Relaxed structures from a DFT study of interstitial Cu in Cu3Al (Pmmn)

They can include metastable forms and reference structures, such as a clean host or a free molecule. Learned potentials proposed many of the starting structures, and made any amorphous part.

A periodic cell (Al32Cu97), relaxed in r2SCAN:
129
Lattice="8.3747 0 8.9542 8.3747 0 -8.9542 8.3747 10.2772 0" pbc="T T T"
Al 10.474 2.561 -7.468
Al 14.686 7.683 -7.466
Cu 12.579 2.561 -5.988
Al 12.582 5.144 -5.99
Cu 12.582 7.728 -5.983
Cu 16.791 7.653 -5.984
Al 16.91 10.174 -6.048
Cu 8.397 2.561 -5.942
Cu 6.619 0.918 -5.171
Cu 10.509 1.264 -5.247
Cu 14.672 3.84 -5.234
Cu 10.509 3.857 -5.247
Cu 14.678 6.367 -5.222
Cu 10.527 6.453 -5.222
Cu 14.671 8.849 -5.219
Cu 18.901 8.946 -5.222
Cu 12.598 1.274 -3.779
Cu 12.598 3.848 -3.779
Cu 12.6 6.435 -3.762
Cu 16.765 6.42 -3.762
Cu 16.751 8.991 -3.784
Cu 8.488 1.282 -3.697
Cu 8.488 3.84 -3.697
Cu 12.573 8.961 -3.744
Al 10.536 2.561 -3.028
Al 14.674 2.561 -2.98
Cu 14.681 5.117 -2.996
Cu 10.515 5.16 -3.035
Al 10.48 7.686 -2.989
Al 14.677 7.677 -2.969
Al 18.854 7.713 -2.989
Cu 14.649 10.234 -2.957
Cu 18.89 10.239 -3.035
Al 6.358 2.561 -2.941
Al 12.596 5.144 -1.553
Al 20.971 10.256 -1.553
Cu 4.179 2.561 -1.457
Cu 8.414 2.561 -1.462
Cu 12.583 2.561 -1.549
Cu 16.745 2.561 -1.472
Al 16.748 5.126 -1.492
Al 8.382 5.157 -1.535
Cu 8.393 7.699 -1.517
Cu 12.582 7.684 -1.487
Cu 16.768 7.701 -1.517
Cu 20.957 7.715 -1.487
Al 16.757 10.242 -1.535
Al 12.559 10.221 -1.433
Cu 10.478 1.223 -0.857
Cu 10.478 3.899 -0.857
Cu 6.262 1.266 -0.761
Cu 6.262 3.856 -0.761
Cu 2.09 1.262 -0.732
Cu 14.672 1.283 -0.718
Cu 14.672 3.839 -0.718
Cu 18.84 3.86 -0.732
Cu 6.306 6.42 -0.729
Cu 10.499 6.399 -0.731
Cu 14.674 6.404 -0.734
Cu 18.849 6.448 -0.738
Cu 10.475 8.952 -0.738
Cu 14.681 8.979 -0.729
Cu 18.874 9 -0.731
Cu 23.049 8.996 -0.734
Cu 12.576 1.244 0.602
Cu 12.576 3.878 0.602
Cu 8.277 1.207 0.683
Cu 4.194 1.278 0.739
Cu 4.194 3.843 0.739
Cu 8.277 3.915 0.683
Cu 8.411 6.421 0.715
Cu 12.589 6.388 0.75
Cu 16.776 6.447 0.705
Cu 20.951 6.462 0.739
Cu 12.576 8.937 0.739
Cu 8.401 8.951 0.705
Cu 16.785 8.978 0.716
Cu 20.964 9.011 0.75
Cu 16.744 1.287 0.757
Cu 16.744 3.835 0.757
Al 10.161 2.561 1.147
Cu 18.897 5.146 1.446
Cu 10.522 10.253 1.446
Cu 10.505 0.071 1.5
Al 6.274 2.561 1.476
Cu 6.262 5.139 1.473
Cu 10.505 5.051 1.5
Cu 14.7 5.157 1.486
Al 10.493 7.666 1.499
Al 14.686 7.716 1.488
Al 18.868 7.733 1.499
Cu 23.074 10.242 1.486
Cu 14.637 10.26 1.474
Al 14.596 2.561 1.597
Cu 11.945 2.56 2.473
Cu 8.381 2.561 2.946
Al 16.91 5.225 2.906
Al 8.38 0.003 2.951
Al 12.642 0.101 3.01
Al 12.642 5.02 3.01
Al 8.38 5.119 2.951
Cu 12.583 7.671 2.971
Cu 16.791 7.746 2.97
Al 12.582 10.255 2.964
Cu 6.297 1.282 3.72
Cu 10.515 6.368 3.733
Cu 14.671 6.55 3.734
Cu 14.678 9.032 3.732
Cu 18.89 9.03 3.733
Cu 10.43 1.256 3.804
Cu 10.43 3.865 3.804
Cu 14.994 4.204 3.783
Cu 13.525 2.561 3.928
Cu 8.368 1.284 5.204
Cu 8.368 3.838 5.204
Cu 12.573 6.438 5.21
Cu 16.751 6.408 5.17
Cu 12.6 8.964 5.192
Cu 16.765 8.979 5.192
Cu 12.46 1.175 5.397
Cu 12.46 3.947 5.397
Cu 6.306 0.005 5.959
Al 10.422 2.561 6.018
Cu 10.435 5.173 6.006
Cu 14.65 5.166 5.997
Al 14.677 7.722 5.985
Cu 18.81 10.226 6.006
Al 12.559 5.178 7.521
Al 16.748 10.274 7.462
